Relaxed crystal structures

NaNbO3 (R-3c), relaxed in r2SCAN:
{"group": "R-3c", "cell": {"a": 5.331, "c": 31.693}, "sites": [["Na", "12c", 0, 0, 0.0714], ["Nb", "12c", 0, 0, 0.1756], ["O", "36f", 0.3854, 0.3966, 0.0355]]}

NaMgNbO4 (C2), relaxed in r2SCAN:
{"group": "C2", "cell": {"a": 11.846, "b": 6.138, "c": 5.234, "beta": 106.94}, "sites": [["Na", "4c", 0.2531, 0.5, 0.2028], ["Nb", "2a", 0, 0.9944, 0], ["Nb", "2b", 0, 0.2892, 0.5], ["Mg", "2a", 0, 0.5145, 0], ["Mg", "2b", 0, 0.7643, 0.5], ["O", "4c", 0.0892, 0.0256, 0.3859], ["O", "4c", 0.091, 0.5045, 0.3924], ["O", "4c", 0.0938, 0.2545, 0.8862], ["O", "4c", 0.0951, 0.7765, 0.905]]}

NaNb2O4 (P-6m2), relaxed in r2SCAN:
{"group": "P-6m2", "cell": {"a": 5.884, "c": 6.01}, "sites": [["Na", "1a", 0, 0, 0], ["Na", "1c", "1/3", "2/3", 0], ["Nb", "1b", 0, 0, 0.5], ["Nb", "3k", 0.5037, 0.4963, 0.5], ["O", "2i", "2/3", "1/3", 0.2978], ["O", "6n", 0.1676, 0.8324, 0.2939]]}

NaNbO3 (P63/m), relaxed in r2SCAN:
{"group": "P6_3/m", "cell": {"a": 5.311, "c": 10.966}, "sites": [["Na", "2a", 0, 0, 0.25], ["Na", "2c", "1/3", "2/3", 0.25], ["Nb", "4f", "2/3", "1/3", 0.0283], ["O", "12i", 0.3789, 0.389, 0.1025]]}

NaNbO2 (P-6m2), relaxed in r2SCAN:
{"group": "P-6m2", "cell": {"a": 2.938, "c": 5.951}, "sites": [["Na", "1e", "2/3", "1/3", 0], ["Nb", "1f", "2/3", "1/3", 0.5], ["O", "2h", "1/3", "2/3", 0.2786]]}

NaNbO2 (P63/mmc), relaxed in r2SCAN:
{"group": "P6_3/mmc", "cell": {"a": 2.948, "c": 23.417}, "sites": [["Na", "2a", 0, 0, 0], ["Na", "2d", "2/3", "1/3", 0.25], ["Nb", "4f", "2/3", "1/3", 0.123], ["O", "4f", "1/3", "2/3", 0.0673], ["O", "4f", "1/3", "2/3", 0.1792]]}

Na4Mg3Nb2O10 (P1), relaxed in r2SCAN:
{"group": "P1", "cell": {"a": 5.284, "b": 8.031, "c": 5.804, "alpha": 93.89, "beta": 107.15, "gamma": 71.05}, "sites": [["Mg", "1a", 0, 0, 0], ["Mg", "1a", 0.8004, 0.3921, -0.0046], ["Mg", "1a", 0.1988, 0.6025, 0.0044], ["Nb", "1a", 0.6096, 0.7877, 0.0087], ["Nb", "1a", 0.4054, 0.2124, 0.0381], ["O", "1a", 0.4134, -0.0107, 0.2057], ["O", "1a", 0.2062, 0.3902, 0.2134], ["O", "1a", 0.6028, 0.6048, 0.2089], ["O", "1a", 0.9849, 0.792, 0.2036], ["O", "1a", 0.7951, 0.1922, 0.2015], ["O", "1a", 0.5953, -0.0025, 0.8249], ["O", "1a", 0.7881, 0.6113, 0.8045], ["O", "1a", 0.3976, 0.3947, 0.8245], ["O", "1a", 0.0393, 0.2004, 0.8243], ["O", "1a", 0.2193, 0.8018, 0.8088], ["Na", "1a", 0.1744, 0.0206, 0.5167], ["Na", "1a", 0.9704, 0.3946, 0.5151], ["Na", "1a", 0.3756, 0.5832, 0.5137], ["Na", "1a", 0.7804, 0.8329, 0.5335]]}

Na2NbSbO6 (Imma), relaxed in r2SCAN:
{"group": "Imma", "cell": {"a": 7.273, "b": 7.352, "c": 10.366}, "sites": [["Nb", "4a", 0, 0, 0], ["Sb", "4d", 0.25, 0.25, 0.75], ["Na", "4b", 0, 0, 0.5], ["Na", "4c", 0.25, 0.25, 0.25], ["O", "4e", 0, 0.25, 0.0679], ["O", "4e", 0, 0.25, 0.673], ["O", "16j", 0.1973, 0.0538, 0.8743]]}

Na2NbAsO6 (Imma), relaxed in r2SCAN:
{"group": "Imma", "cell": {"a": 6.937, "b": 7.228, "c": 9.971}, "sites": [["Nb", "4a", 0, 0, 0], ["As", "4d", 0.25, 0.25, 0.75], ["Na", "4b", 0, 0, 0.5], ["Na", "4c", 0.25, 0.25, 0.25], ["O", "4e", 0, 0.25, 0.0827], ["O", "4e", 0, 0.25, 0.6844], ["O", "16j", 0.2041, 0.0686, 0.8727]]}

NaNbO2 (P63/mmc), relaxed in PBEsol:
{"group": "P6_3/mmc", "cell": {"a": 2.937, "c": 23.406}, "sites": [["Na", "2a", 0, 0, 0], ["Na", "2d", "2/3", "1/3", 0.25], ["Nb", "4f", "2/3", "1/3", 0.123], ["O", "4f", "1/3", "2/3", 0.0676], ["O", "4f", "1/3", "2/3", 0.1788]]}

NaNbO2 (P63/mmc), relaxed in PBEsol:
{"group": "P6_3/mmc", "cell": {"a": 2.946, "c": 11.504}, "sites": [["Na", "2a", 0, 0, 0], ["Nb", "2d", "2/3", "1/3", 0.25], ["O", "4f", "1/3", "2/3", 0.1375]]}
